Relaxed structures: amorphous B59Al35Y6 oxynitride with 30% N

A learned potential made each cell by melting and quenching, and DFT then relaxed it at 0 K.

A cell of the glass, with its volume free (Al15B25N17O39Y3), relaxed in r2SCAN+rVV10:
99
Lattice="10.2497 0 0 0 10.2497 0 0 0 10.2497" pbc="T T T"
B 0.643 6.27 0.194
B 8.505 6.379 0.15
B 9.94 8.461 0.205
N 9.663 5.528 0.27
N 0.839 7.647 0.3
O 8.677 7.768 0.255
O 0.932 2.966 0.361
O 5.995 3.467 0.423
Al 7.228 2.202 0.778
O 8.647 3.137 0.986
N 3.563 7.308 0.961
B 4.726 3.405 1.056
O 4.086 2.28 1.162
Y 7.258 9.355 1.193
Al 3.526 0.625 1.39
O 1.808 1.116 1.458
B 1.162 2.306 1.547
O 4.387 4.694 1.515
Al 6.12 5.556 1.503
Al 2.86 5.74 1.546
B 4.644 7.991 1.506
N 4.757 9.463 1.611
N 5.826 7.3 2.063
O 6.96 1.213 2.174
Y 9.338 4.627 2.626
O 0.577 2.788 2.722
O 7.072 4.775 2.734
O 1.532 5.442 2.692
N 8.655 8.88 2.925
O 9.821 0.686 2.963
B 4.883 9.765 3.001
O 4.211 0.684 3.337
B 9.824 1.974 3.314
B 6.243 7.713 3.371
B 8.621 7.6 3.545
O 9.725 6.749 3.614
B 9.234 9.904 3.696
Al 7.088 1.933 3.751
O 7.376 7.117 3.943
N 5.632 8.926 3.896
N 8.772 2.679 3.976
O 5.719 3.055 4.212
Al 1.218 6.407 4.195
O 2.819 7.127 4.297
Al 6.37 4.742 4.397
Al 4.749 1.647 4.785
N 5.025 5.871 4.88
B 3.888 6.817 5.034
B 6.231 9.59 5.008
N 6.426 0.776 5.06
N 9.267 9.949 5.167
O 1.338 0.38 5.317
Al 8.914 3.431 5.623
N 7.852 4.883 5.557
B 0.333 9.712 5.691
O 3.422 1.503 5.85
N 0.735 6.081 6.002
O 6.827 8.946 6.017
B 2.428 0.593 6.126
B 5.382 6.585 6.086
Al 7.9 0.356 6.203
O 0.272 3.664 6.213
B 7.896 6.061 6.338
O 4.304 7.447 6.26
B 10.214 7.228 6.528
N 0.67 8.565 6.532
B 0.627 4.868 6.723
O 8.248 2.139 6.772
O 6.573 6.573 6.783
N 8.822 7.046 6.908
N 2.487 10.07 7.347
B 1.868 8.739 7.368
Al 7.394 8.168 7.487
O 7.841 10.002 7.934
B 8.57 2.647 8.011
O 5.164 3.252 8.129
O 5.518 0.245 8.244
O 0.786 4.868 8.187
O 2.288 7.842 8.294
Al 3.828 0.373 8.445
B 3.842 3.183 8.402
O 3.103 4.351 8.512
O 7.919 3.708 8.626
B 6.778 0.311 8.676
O 3.189 2.011 8.705
O 9.692 2.301 8.694
B 1.953 4.879 8.904
O 5.282 5.859 8.92
Al 6.242 4.346 8.997
O 6.505 7.994 9.052
Y 1.092 0.962 9.424
B 6.247 6.689 9.377
O 7.123 0.876 9.885
Al 9.626 3.722 9.893
Al 2.547 8.166 9.985
O 3.031 9.96 9.973
O 1.853 5.463 10.203
N 7.173 5.877 10.219
O 9.892 9.783 10.222

A cell of the glass, with its volume free (Al15B26N17O39Y2), relaxed in r2SCAN+rVV10:
99
Lattice="10.3592 0 0 0 10.3592 0 0 0 10.3592" pbc="T T T"
O 7.258 1.52 0.075
B 4.005 1.224 0.469
N 3.119 0.102 0.63
O 4.753 6.269 0.802
B 6.982 4.571 0.904
N 3.345 4.269 1.021
O 7.831 5.611 1.018
Al 0.236 8.588 1.031
B 3.535 5.694 1.103
O 0.029 0.228 1.212
O 4.737 1.831 1.414
Al 6.463 1.95 1.505
N 2.426 6.522 1.466
O 0.054 6.66 1.62
O 5.974 9.088 1.6
B 1.163 5.884 1.76
B 2.341 3.804 1.938
Al 5.356 7.471 1.87
O 6.888 3.635 2.034
B 2.684 10.038 1.961
B 2.704 7.727 2.204
O 8.974 8.421 2.236
N 1.789 8.86 2.241
N 1.176 4.554 2.309
Al 8.685 6.519 2.321
O 2.375 2.512 2.498
B 6.428 9.718 2.67
N 6.86 0.71 2.779
O 6.722 6.888 2.994
N 3.909 7.813 3.022
N 3.038 0.37 3.148
B 8.171 0.932 3.231
O 8.759 2.193 3.156
Y 0.567 1.146 3.275
B 3.317 1.78 3.28
Al 7.915 3.75 3.474
B 9.175 8.899 3.52
N 9.046 5.225 3.721
N 8.907 10.266 3.942
Al 0.406 4.497 3.966
O 6.513 8.992 4.011
O 3.748 4.851 4.144
B 6.265 7.555 4.124
Al 2.786 9.169 4.267
N 4.025 2.326 4.393
O 9.59 7.996 4.441
Al 3.927 6.581 4.453
B 4.249 3.732 4.745
O 0.397 2.87 4.757
O 1.242 10.259 5.004
N 7.304 4.329 5.101
B 8.342 5.295 5.073
O 5.534 7.052 5.102
N 2.471 7.463 5.241
Al 7.463 9.993 5.2
O 1.045 5.377 5.347
Al 4.513 0.953 5.559
O 6.347 0.883 5.721
B 1.431 6.647 5.659
O 3.739 9.764 5.693
O 5.021 3.915 5.893
B 0.371 0.113 6.022
B 10.202 2.602 6.056
B 6.384 3.925 6.133
O 8.798 6.111 6.135
Al 9.447 7.876 6.167
N 9.937 1.221 6.427
O 8.148 9.096 6.555
O 0.632 7.041 6.813
O 9.963 3.616 6.896
O 0.164 9.384 6.93
Al 10.285 5.297 7.11
O 4.55 1.426 7.327
Al 6.309 1.722 7.33
O 6.791 3.354 7.301
Y 2.376 8.681 7.291
Al 9.035 0.043 7.626
O 1.771 5.006 7.948
N 2.345 2.506 8.013
O 7.322 0.66 8.208
B 2.519 3.847 8.162
B 3.513 1.521 8.297
B 2.994 5.73 8.33
O 3.294 6.968 8.291
N 2.536 0.335 8.567
O 3.735 4.498 8.629
B 1.604 1.502 8.728
O 9.612 5.749 8.739
N 9.19 0.261 9.435
B 7.9 0.825 9.508
B 9.492 6.779 9.455
O 4.164 1.946 9.601
O 0.745 1.654 9.756
O 1.46 8.964 9.877
B 2.374 9.952 9.858
O 9.448 7.898 10.025
Al 4.549 3.717 10.145
O 6.207 4.15 10.235
B 10.218 0.695 10.291

A cell of the glass, with its volume free (Al15B25N17O39Y3), relaxed in r2SCAN+rVV10:
99
Lattice="9.9989 0 0 0 9.9989 0 0 0 9.9989" pbc="T T T"
O 9.762 4.091 0.139
N 2.88 8.035 0.069
O 5.533 1.11 0.192
B 5.048 4.373 0.752
N 8.383 -0.001 0.862
O 5.738 8.768 0.859
B 8.506 1.418 1.015
O 1.806 2.446 1.047
O 4.521 5.74 1.15
O 9.65 6.746 1.103
B 2.059 8.085 1.271
O 1.026 8.977 1.436
Y 3.822 1.73 1.521
O 9.44 1.884 1.857
O 5.105 3.568 1.904
O 0.974 5.071 1.918
Al 9.273 8.6 1.917
Al 0.604 3.217 1.997
B 9.657 5.718 2.026
B 6.456 8.619 2.003
O 2.233 7.046 2.211
O 7.39 7.654 2.224
B 2.039 5.738 2.618
O 3.506 9.605 2.626
N 8.699 5.174 2.849
Al 4.418 5.932 2.942
O 5.966 9.416 3.077
O 5.5 1.705 3.244
B 4.518 9.017 3.406
Al 5.983 3.439 3.525
N 2.895 5.079 3.481
O 5.938 5.278 3.546
Al 7.372 6.277 3.455
O 2.789 1.989 3.65
B 8.91 3.951 3.659
O 4.646 7.565 3.653
N 9.32 9.046 3.698
B 6.211 0.712 3.773
N 0.307 3.533 3.853
N 7.794 3.125 4.062
Al 2.841 0.351 4.193
B 0.099 9.977 4.412
Al 2.835 3.528 4.458
B 8.111 1.81 4.59
N 7.139 0.776 4.785
O 4.344 9.597 4.772
B 0.478 2.601 4.908
N 9.582 1.399 4.973
O 7.739 6.828 5.012
N 1.395 9.58 4.99
O 4.576 3.639 5.155
Al 8.82 8.105 5.21
Al 4.581 7.932 5.49
B 1.605 8.283 5.575
N 1.541 2.907 5.919
O 0.447 7.465 5.928
N 2.827 7.655 5.927
O 4.265 5.849 6.042
B 4.928 4.584 6.116
B 2.899 6.261 6.159
Al 6.858 0.116 6.533
O 5.948 8.43 6.462
O 8.541 9.26 6.49
N 1.772 5.473 6.559
Al 9.344 0.814 6.812
B 1.76 4.049 6.875
B 0.69 6.411 6.924
O 2.984 1.098 7.045
O 5.311 0.979 7.11
O 5.819 4.382 7.117
O 7.839 1.539 7.263
B 1.915 2.006 7.263
B 4.102 0.482 7.466
O 0.715 1.314 7.786
N 2.2 3.358 8.036
N 0.023 6.43 8.143
Al 6.143 7.978 8.139
O 4.078 9.267 8.243
O 7.613 6.896 8.306
Y 6.324 2.45 8.492
O 8.049 4.123 8.452
Al 6.653 5.352 8.475
B 8.97 7.418 8.45
O 5.154 6.599 8.63
N 6.845 9.497 8.881
N 9.258 8.663 9.035
B 2.846 3.984 9.155
B 3.241 9.233 9.381
B 8.662 3.574 9.513
O 2.383 5.312 9.494
B 8.146 9.371 9.513
Al 0.576 5.667 9.717
Al 3.794 6.51 9.743
O 2.86 0.45 9.829
O 4.002 3.586 9.76
O 6.182 4.444 9.93
Y 0.764 0.711 9.997
O 8.136 2.316 9.961
B 5.997 9.877 9.986

A cell of the glass, with its volume free (Al15B25N16O39Y2), relaxed in r2SCAN+rVV10:
97
Lattice="10.2338 0 0 0 10.2338 0 0 0 10.2338" pbc="T T T"
O 6.471 5.433 0.038
Al 8.137 4.979 0.084
O 9.019 6.532 0.07
B 6.048 6.696 0.125
B 9.187 2.427 0.287
B 4.059 8.142 0.261
O 5.246 2.619 0.358
B 9.534 10.226 0.455
O 6.814 7.696 0.643
O 8.558 9.324 0.818
Al 6.564 9.487 0.801
O 9.314 1.256 0.955
N 8.98 3.638 0.986
O 3.925 4.522 0.977
O 4.67 9.004 1.095
B 4.551 3.345 1.227
Al 8.584 7.637 1.488
Al 1.782 7.897 1.493
O 2.513 0.59 1.569
O 1.754 6.024 1.7
B 0.403 6.196 2.201
Al 3.342 5.474 2.264
N 0.131 7.651 2.262
B 9.338 3.865 2.375
O 4.365 2.841 2.555
N 9.704 5.259 2.649
N 6.348 9.677 2.637
B 2.835 0.95 2.792
O 4.526 6.682 2.784
Al 4.58 8.934 2.91
O 7.915 6.891 2.989
O 2.543 8.418 3.021
B 3.249 3.132 3.294
B 7.152 0.172 3.369
O 3.862 0.293 3.545
N 2.294 2.111 3.481
N 9.154 3.021 3.536
B 8.6 5.854 3.522
O 2.985 4.45 3.711
B 9.201 1.601 3.893
Al 1.033 7.926 3.962
N 7.977 0.877 4.129
B 4.949 6.775 4.092
N 0.199 1.028 4.419
B 1.285 2.052 4.503
O 4.965 8.091 4.536
B 8.688 3.747 4.719
N 8.378 5.137 4.728
O 1.417 6.458 4.768
O 5.251 5.707 4.868
B 4.026 0.455 4.97
Al 1.935 4.874 5.146
O 10.178 8.801 5.115
B 10.03 10.191 5.326
O 5.269 0.282 5.496
N 1.249 3.125 5.472
O 2.894 0.568 5.677
O 8.396 3.162 5.986
B 5.515 5.784 6.241
Al 5.413 8.662 6.241
Y 7.291 1.083 6.324
O 9.322 0.128 6.489
Al 8.013 5.02 6.534
O 7.122 9.017 6.49
O 4.241 3.454 6.604
Al 8.798 8.497 6.622
B 1.049 2.878 6.831
N 6.231 4.719 6.907
O 5.155 6.924 6.893
N 2.524 5.157 6.975
O 8.613 6.689 7.003
B 5.563 3.512 7.139
O 4.046 9.045 7.318
Al 2.809 0.067 7.35
B 3.3 4.033 7.391
O 1.618 1.797 7.582
N 0.467 3.931 7.666
B 1.241 5.135 7.71
O 5.983 2.349 7.795
O 1.526 9.162 7.824
Y 3.105 7.261 8.076
O 9.546 8.49 8.3
O 0.913 6.265 8.396
B 2.65 2.13 8.508
B 9.562 3.641 8.472
O 3.046 3.43 8.631
O 8.658 4.7 8.576
Al 9.432 6.706 8.597
B 0.421 9.247 8.671
N 3.359 0.984 8.981
O 9.33 2.454 9.113
Al 5.258 1.509 9.291
O 6.31 0.194 9.605
O 4.738 7.075 9.89
N 0.481 9.959 9.895
N 2.681 8.313 10.196
Al 2.311 10.206 10.212

A cell of the glass, with its volume free (Al15B25N17O39Y3), relaxed in r2SCAN+rVV10:
99
Lattice="10.3732 0 0 0 10.3732 0 0 0 10.3732" pbc="T T T"
N 0.019 1.695 0.115
B 7.549 3.992 0.155
O 0.042 6.305 0.311
O 4.82 2.868 0.437
B 9.23 0.789 0.534
O 8.861 4.541 0.555
N 5.658 8.052 0.595
O 7.893 7.046 0.847
B 0.959 2.321 0.875
O 3.186 7.917 0.898
B 5.214 4.187 1.042
N 6.588 4.522 1.064
B 6.807 7.625 1.325
N 1.996 2.945 1.397
B 4.469 8.028 1.365
O 4.22 4.934 1.547
O 8.485 1.211 1.622
Al 3.604 2.022 1.577
O 3.888 0.367 1.784
Al 7.973 5.334 1.994
Al 0.362 6.619 1.994
O 6.635 10.123 2.284
B 7.363 0.892 2.387
Al 2.789 4.384 2.47
O 1.925 5.924 2.507
O 1.082 8.219 2.482
O 6.763 7.432 2.796
N 4.44 8.126 2.821
Al 4.99 10.11 2.944
N 9.295 6.171 3.041
Al 2.646 7.515 2.989
O 3.8 2.912 3.117
O 9.35 9.078 3.075
B 0.316 9.163 3.184
N 6.894 1.922 3.339
O 7.998 4.223 3.481
B 5.515 7.436 3.49
O 0.036 3.955 3.743
Al 8.479 7.709 3.705
B 7.863 2.9 3.889
O 1.026 10.069 3.895
B 9.418 4.99 4.039
B 5.844 1.672 4.294
B 4.279 3.524 4.258
B 10.131 2.771 4.401
O 3.671 4.769 4.386
O 0.771 1.869 4.53
N 5.183 0.437 4.651
O 5.443 6.923 4.699
O 2.689 7.265 4.793
B 0.499 0.558 4.861
N 8.794 2.4 4.852
N 5.276 2.854 5.046
O 0.402 7.792 5.225
O 8.035 8.297 5.3
O 9.388 5.339 5.368
B 1.487 7.075 5.534
Al 3.961 6.156 5.564
N 10.121 0.141 6.018
Al 9.588 8.75 6.076
Al 4.242 1.352 6.172
O 2.777 2.331 6.175
Al 8.724 1.297 6.349
Y 6.035 8.875 6.253
O 1.575 6.094 6.47
Al 5.774 3.57 6.643
Al 0.089 5.123 6.706
O 4.884 5.068 6.754
B 1.779 2.5 7.02
O 4.642 7.252 7.008
N 3.991 10.103 6.96
O 0.803 3.525 7.056
N 7.502 3.854 7.063
O 7.38 0.298 7.177
B 5.531 6.225 7.281
B 7.813 5.223 7.428
O 5.072 2.34 7.687
N 6.883 6.288 7.653
O 9.68 8.462 7.781
O 9.138 5.511 7.9
O 9.076 2.191 7.961
O 1.52 1.673 8.142
B 3.944 9.554 8.109
B 7.99 3.091 8.171
B 6.834 10.271 8.474
N 6.551 8.86 8.623
Y 0.353 10.144 8.676
Al 0.239 2.748 8.791
Y 8.359 7.424 9.031
Al 5.726 2.28 9.344
N 4.119 8.922 9.313
O 6.351 0.701 9.429
N 7.34 3.2 9.426
O 0.444 4.28 9.534
B 5.516 8.607 9.609
O 1.714 8.938 9.686
B 2.921 8.601 10.068
O 9.079 10.056 10.144
B 10.08 5.036 10.322

A cell of the glass, with its volume free (Al15B25N16O39Y2), relaxed in r2SCAN+rVV10:
97
Lattice="10.2339 0 0 0 10.2339 0 0 0 10.2339" pbc="T T T"
B 9.042 1.321 0.09
O 4.044 6.892 0.135
N 8.418 10.155 0.122
O 0.182 1.304 0.261
B 6.764 2.809 0.268
B 6.97 0.085 0.362
Al 1.301 2.777 0.363
O 1.433 4.541 0.551
O 7.144 6.512 1.234
B 3.759 7.395 1.344
N 6.089 2.439 1.521
O 3.125 8.621 1.462
N 4.955 4.678 1.668
O 6.812 0.133 1.777
B 4.999 3.295 2.028
O 8.772 8.125 2.065
O 1.584 2.662 2.242
B 7.752 7.231 2.16
O 1.755 10.207 2.228
B 6.188 1.291 2.34
Al 8.527 9.842 2.323
O 4.049 6.785 2.54
B 2.602 9.243 2.619
B 4.719 5.557 2.713
O 9.448 0.935 2.812
B 2.643 3.454 2.835
N 3.973 2.781 2.927
Al 0.858 1.253 3.101
O 2.42 4.67 3.324
O 7.255 7.159 3.516
N 5.686 1.194 3.628
O 2.843 8.864 3.905
B 4.574 2.017 4.025
O 5.077 5.408 4.071
O 7.771 9.427 4.075
B 8.06 8.103 4.274
O 1.496 1.375 4.714
Al 6.621 5.935 4.746
Al 6.281 10.166 4.734
Y 2.942 6.176 4.777
N 5.071 8.789 4.934
N 8.247 5.122 4.994
B 3.685 9.17 5.042
B 9.256 6.123 5.094
O 0.399 5.859 5.208
N 8.992 7.545 5.152
N 4.118 2.066 5.384
O 7.683 2.824 5.625
B 8.624 3.854 5.552
O 0.108 9.484 5.587
Al 2.362 2.608 5.665
B 0.73 4.627 5.801
N 2.128 4.406 6.024
B 9.865 8.329 6.001
N 9.948 3.693 6.086
O 6.32 7.005 6.072
B 5.565 8.111 6.137
Al 1.397 0.202 6.297
O 6.841 0.693 6.261
N 3.014 9.498 6.252
B 7.859 1.678 6.379
B 4.569 2.254 6.71
O 1.618 1.832 7.109
O 3.703 6.478 7.111
O 8.85 1.51 7.264
O 4.273 3.468 7.316
O 0.024 7.742 7.273
Al 0.023 2.52 7.447
N 5.194 8.719 7.416
B 3.772 9.184 7.418
Al 3.056 4.912 7.539
O 4.906 1.389 7.792
Al 6.202 0.011 7.923
O 0.907 9.881 8.039
O 7.775 9.428 8.099
B 0.619 8.589 8.237
Al 4.509 7.333 8.544
O 1.442 5.63 8.629
O 3.327 8.904 8.698
Al 4.174 2.742 9.036
Al 10.105 6.465 9.007
O 0.072 3.23 9.05
O 5.9 6.208 9.051
B 8.334 9.076 9.234
N 3.401 4.501 9.315
N 8.821 5.128 9.388
B 9.055 3.739 9.539
O 8.567 7.712 9.452
O 0.788 8.021 9.468
O 5.851 3.449 9.64
O 5.974 0.161 9.747
B 2.071 4.941 9.68
Al 7.506 6.319 9.756
O 2.794 1.901 9.91
Al 4.908 5.137 10.14
Y 1.986 10.025 10.063
N 8.225 2.596 10.167
